Relaxed surfaces of TaHf3C2N2 (R-3m)

Miller indices refer to the conventional cell with roughly a = 3.2 Å, c = 31.4 Å. A slab's termination, or an adsorbate's site, needn't be the most stable one. Unless it was free, the lattice is the bulk crystal's, which may come from another functional.

A (01-18) slab (10 C, 15 Hf, 10 N and 5 Ta atoms), relaxed in r2SCAN:
40
Lattice="3.2113 0 0 0 12.8325 0 0 0 24.148" pbc="T T F"
C 1.606 1.62 7.497
C 1.606 4.763 7.472
N 1.606 8.06 7.5
N 1.606 11.151 7.529
Hf 0 0.062 7.623
Hf 0 6.341 7.623
Hf 0 9.598 7.64
Ta 0 3.198 7.7
C 0 0.011 9.796
Ta 1.606 1.578 9.846
C 0 3.168 9.782
Hf 1.606 4.781 9.811
N 0 6.394 9.811
Hf 1.606 7.971 9.799
N 0 9.601 9.761
Hf 1.606 11.273 9.87
Hf 0 3.149 12.023
N 1.606 7.982 12.047
C 1.606 1.559 12.06
N 1.606 4.8 12.101
Hf 0 6.391 12.074
Hf 0 9.633 12.125
C 1.606 11.223 12.088
Ta 0 12.807 12.074
Hf 1.606 1.509 14.278
Hf 1.606 4.811 14.349
N 0 6.388 14.337
Hf 1.606 8.001 14.337
Ta 1.606 11.204 14.302
N 0 3.181 14.387
C 0 9.614 14.366
C 0 12.771 14.352
Ta 0 9.584 16.448
Hf 0 3.184 16.508
Hf 0 6.441 16.525
Hf 0 12.72 16.525
N 1.606 1.631 16.619
N 1.606 4.722 16.648
C 1.606 8.019 16.676
C 1.606 11.162 16.651

A (0 1 -1 11) slab (12 C, 18 Hf, 12 N and 6 Ta atoms), relaxed in r2SCAN with the first 18 atoms held:
48
Lattice="3.2113 0 0 1.6056 14.617 0 0 0 26.6474" pbc="T T F"
N 1.606 0.145 11.177
Hf 3.211 1.79 11.485
C 1.606 3.353 11.713
Ta 3.211 4.916 11.941
C 1.606 6.479 12.169
Hf 3.211 8.042 12.397
N 1.606 9.687 12.705
Hf 3.211 11.255 12.937
N 1.606 12.822 13.17
Hf 3.211 14.467 13.478
C 3.211 1.413 13.706
Ta 1.606 2.976 13.934
C 3.211 4.539 14.162
Hf 1.606 6.102 14.39
N 3.211 7.747 14.698
Hf 1.606 9.315 14.93
N 3.211 10.882 15.162
Hf 1.606 12.527 15.47
Hf 3.211 5.827 7.56
C 1.606 7.298 7.709
Ta 3.211 8.846 8.153
C 1.606 10.381 8.164
Hf 3.211 11.917 8.547
N 1.605 13.601 8.679
Hf 1.605 0.468 9.063
N 3.212 2.022 9.213
Hf 1.605 3.667 9.473
C 3.211 5.281 9.678
Ta 1.606 6.822 10.003
C 3.211 8.434 10.182
Hf 1.606 10.018 10.479
N 3.211 11.617 10.708
Hf 1.606 13.179 10.949
C 3.211 14.089 15.704
Ta 3.211 1.04 15.889
C 1.606 2.575 16.167
Hf 3.211 4.113 16.353
N 1.606 5.804 16.724
Hf 3.211 7.471 17.123
N 1.605 8.971 17.144
Hf 3.211 10.657 17.352
C 1.606 12.158 17.764
Ta 3.212 13.72 17.768
C 3.212 0.614 18.201
Hf 1.606 2.17 18.313
N 3.211 3.779 18.642
Hf 1.606 5.396 18.817
N 3.211 6.68 18.99

A (01-15) slab (20 C, 30 Hf, 20 N and 10 Ta atoms), relaxed in r2SCAN:
80
Lattice="6.4226 0 0 1.6056 11.4524 0 0 0 27.7155" pbc="T T F"
Hf 4.815 2.59 7.586
N 3.347 1.244 7.885
N 6.284 1.242 7.885
Hf 3.212 11.205 8.241
Hf 6.422 11.067 8.285
C 1.626 9.587 8.441
C 4.796 9.589 8.441
C 1.604 6.543 9.042
Ta 3.212 8.117 8.961
Ta 6.418 8.085 8.972
C 4.819 6.568 9.065
Hf 3.203 5.046 9.401
Hf 6.434 5.039 9.408
N 4.815 3.296 9.621
N 1.605 3.357 9.787
Hf 3.152 1.848 9.996
Hf 6.481 1.848 9.995
N 1.606 0.227 10.333
N 4.815 0.214 10.366
Hf 1.615 10.065 10.733
Hf 4.805 10.063 10.728
C 3.213 8.489 10.999
C 6.421 8.494 11.003
Ta 4.814 6.941 11.377
Ta 1.608 6.953 11.359
C 3.217 5.405 11.596
C 6.417 5.407 11.598
Hf 4.818 3.827 11.916
Hf 1.607 3.886 11.984
N 3.215 2.214 12.256
N 6.419 2.215 12.259
Hf 1.608 0.679 12.531
Hf 4.813 0.656 12.567
N 1.6 10.575 12.967
N 4.824 10.581 12.961
Hf 3.208 8.915 13.197
Hf 6.425 8.908 13.199
C 4.817 7.369 13.536
C 1.606 7.367 13.564
Ta 3.211 5.825 13.858
Ta 6.423 5.825 13.858
C 1.606 4.281 14.18
C 4.816 4.283 14.151
Hf 3.215 2.734 14.518
Hf 6.42 2.742 14.516
N 4.823 1.074 14.749
N 1.599 1.068 14.754
Hf 1.609 10.993 15.148
Hf 4.815 10.97 15.184
N 3.207 9.435 15.459
N 6.426 9.434 15.457
Hf 4.816 7.763 15.731
Hf 1.605 7.822 15.8
C 3.205 6.244 16.119
C 6.428 6.242 16.117
Ta 1.608 4.708 16.339
Ta 4.814 4.696 16.356
C 3.21 3.16 16.716
C 6.424 3.155 16.712
Hf 1.618 1.586 16.988
Hf 4.808 1.584 16.983
N 1.608 11.435 17.35
N 4.816 11.423 17.383
Hf 3.27 9.802 17.719
Hf 6.364 9.801 17.721
N 4.818 8.292 17.928
N 1.607 8.353 18.094
Hf 3.22 6.603 18.314
Hf 6.412 6.611 18.308
Ta 6.427 3.564 18.744
C 1.604 5.081 18.65
C 4.819 5.106 18.674
Ta 3.21 3.532 18.755
C 1.627 2.06 19.274
C 4.797 2.063 19.274
Hf 6.423 0.582 19.43
Hf 3.211 0.444 19.475
N 3.075 10.405 19.831
N 6.561 10.407 19.83
Hf 1.607 9.059 20.13
